Relaxed point defects in Ag2MnTeO6 (P-31c)

Each is one defect in a periodic cell, named by the atoms that it adds and removes. Nearby atoms may have rearranged, and its site needn't be the most stable one. Unless it was free, the lattice is the bulk crystal's, which may come from another functional.

One O vacancy (Ag16Mn8O47Te8), relaxed in r2SCAN+U:
79
Lattice="-10.2473 0 0 5.1237 -8.8745 0 0 0 11.1957" pbc="T T T"
Ag 2.896 -7.57 0.379
Ag -4.784 -3.201 0.379
Ag 0.412 -3.225 0.391
Ag -2.386 -7.627 0.473
O -3.732 -4.967 1.642
O -8.831 -1.544 1.641
O -1.282 -0.484 1.627
O 0.999 -7.649 1.717
O -6.278 -5.959 1.748
O -1.167 -5.998 1.667
O 1.375 -4.947 1.702
O -6.68 -3.198 1.732
O -1.563 -3.19 1.655
O -3.79 -1.544 1.703
O -6.381 -0.436 1.716
Te -2.146 -4.693 2.734
Mn -2.191 -1.729 2.734
Te -9.875 -0.212 2.746
Mn 0.404 -6.187 2.774
Mn -4.717 -6.115 2.837
Te -7.3 -4.676 2.826
Mn -7.333 -1.732 2.774
Te -4.764 -0.259 2.789
O -3.102 -5.984 3.825
O -0.547 -4.895 3.809
O -8.005 -3.165 3.822
O -2.775 -3.204 3.807
O -0.605 -1.506 3.781
O -3.139 -0.491 3.846
O -5.333 -7.609 3.909
O -0.229 -7.626 3.862
O 1.933 -5.975 3.874
O -5.755 -1.527 3.86
O -8.271 -0.512 3.868
O -5.789 -4.824 3.983
Ag -2.193 -7.651 5.204
Ag 2.953 -7.624 5.182
Ag -4.696 -3.146 5.194
Ag 0.322 -3.15 5.193
Ag -7.385 -1.671 5.948
Ag -4.823 -6.091 5.962
Ag 0.298 -6.065 5.965
Ag -2.25 -1.63 5.96
O -1.314 -8.789 7.323
O 3.834 -8.785 7.321
O -3.821 -7.72 7.34
O 1.3 -7.74 7.299
O -1.639 -6.071 7.335
O 3.47 -6.074 7.314
O -3.862 -4.364 7.314
O 1.255 -4.345 7.313
O -6.397 -3.295 7.317
O -1.267 -3.285 7.314
O -4.216 -1.643 7.305
O 0.932 -1.62 7.333
Mn -2.25 -7.523 8.412
Mn 2.86 -7.531 8.385
Te -7.387 -4.577 8.386
Te -2.257 -4.568 8.394
Mn -4.828 -3.098 8.382
Mn 0.303 -3.082 8.392
Te -9.937 -0.127 8.407
Te -4.821 -0.14 8.38
O -3.22 -8.757 9.513
O 1.907 -8.796 9.45
O -0.681 -7.742 9.472
O 4.43 -7.721 9.478
O -2.857 -6.065 9.489
O 2.244 -6.078 9.459
O -5.782 -4.361 9.461
O -0.656 -4.337 9.465
O -3.26 -3.292 9.463
O 1.868 -3.3 9.469
O -5.433 -1.639 9.453
O -0.298 -1.626 9.474
Ag -4.798 -6.076 10.824
Ag 0.303 -6.075 10.791
Ag -7.331 -1.647 10.804
Ag -2.242 -1.627 10.793
